Relaxed point defects in BaAl2Zn3 (Pnma)

Each is one defect in a periodic cell, named by the atoms that it adds and removes. Nearby atoms may have rearranged, and its site needn't be the most stable one. Unless it was free, the lattice is the bulk crystal's, which may come from another functional.

One Zn vacancy (Al32Ba16Zn47), relaxed in r2SCAN:
95
Lattice="0 10.875 -6.7964 0 0 -13.5929 -13.3164 21.7501 -13.5929" pbc="T T T"
Zn -13.095 23.109 -27.884
Zn -13.119 28.585 -27.838
Zn -9.474 25.823 -27.691
Al -11.34 21.759 -26.351
Ba -7.782 23.109 -26.384
Al -11.34 24.46 -26.351
Al -11.344 27.188 -26.357
Zn -9.368 20.395 -25.108
Zn -9.368 25.824 -25.108
Zn -6.872 20.402 -24.469
Zn -10.519 17.726 -24.281
Zn -10.575 23.109 -24.243
Zn -6.455 17.651 -23.1
Al -8.665 16.302 -22.965
Ba -12.224 20.438 -22.96
Al -8.619 21.748 -22.953
Al -8.619 24.471 -22.953
Ba -12.224 25.781 -22.96
Al -8.634 19.037 -22.942
Zn -10.634 17.684 -21.719
Zn -10.582 23.109 -21.698
Al -1.965 13.604 -21.236
Ba -5.563 14.937 -21.181
Zn -13.119 28.509 -21.041
Zn -9.456 20.407 -20.891
Zn -9.456 25.812 -20.891
Zn -3.839 12.234 -19.898
Ba -7.772 17.671 -19.587
Al -11.397 21.759 -19.62
Ba -7.69 23.109 -19.608
Al -11.397 24.46 -19.62
Al -11.316 19.017 -19.521
Al -11.316 27.202 -19.521
Zn -2.699 9.511 -19.049
Zn -2.699 14.958 -19.049
Zn -9.374 20.458 -18.334
Zn -9.374 25.761 -18.334
Ba -1.108 6.829 -17.751
Al -4.682 8.159 -17.807
Al -4.674 10.886 -17.836
Ba -1.106 12.234 -17.832
Al -4.674 13.583 -17.836
Al -4.682 16.31 -17.807
Zn -6.872 14.942 -17.672
Zn -6.877 20.392 -17.67
Zn -10.519 17.618 -17.485
Zn -10.493 23.109 -17.547
Zn -2.816 9.585 -16.458
Zn -2.816 14.884 -16.458
Zn -6.429 12.234 -16.319
Zn -6.455 17.693 -16.304
Al -8.665 19.042 -16.169
Ba -12.224 20.374 -16.2
Al -8.639 21.745 -16.15
Al -8.639 24.474 -16.15
Ba -12.224 25.845 -16.2
Al -8.634 16.306 -16.146
Zn -3.938 12.234 -15.656
Zn -3.976 6.783 -15.643
Zn -10.625 23.109 -14.95
Zn -10.634 17.659 -14.923
Al -1.979 5.439 -14.426
Al -2.01 8.178 -14.43
Ba -5.534 9.518 -14.384
Al -1.863 10.904 -14.408
Al -1.863 13.565 -14.408
Ba -5.534 14.951 -14.384
Zn -9.474 20.396 -14.098
Zn -3.856 6.773 -13.072
Zn -3.808 12.234 -13.097
Zn -0.216 4.08 -12.912
Zn -0.206 9.417 -12.935
Ba -7.772 17.673 -12.79
Al -11.344 19.031 -12.764
Zn -2.687 9.506 -12.258
Zn -2.687 14.962 -12.258
Ba -1.06 12.234 -11.073
Ba -1.108 6.765 -10.955
Al -4.678 8.148 -11.027
Al -4.672 10.879 -11.042
Al -4.672 13.59 -11.042
Al -4.678 16.321 -11.027
Zn -6.877 14.952 -10.873
Zn -2.797 9.522 -9.697
Zn -2.797 14.947 -9.697
Zn -6.44 12.234 -9.522
Zn -3.942 12.234 -8.875
Zn -3.976 6.81 -8.847
Al -2.01 5.416 -7.633
Al -1.979 8.155 -7.63
Ba -5.563 9.532 -7.588
Al -1.965 10.865 -7.643
Zn -3.856 6.821 -6.275
Zn -0.206 4.177 -6.139
Zn -0.216 9.514 -6.115
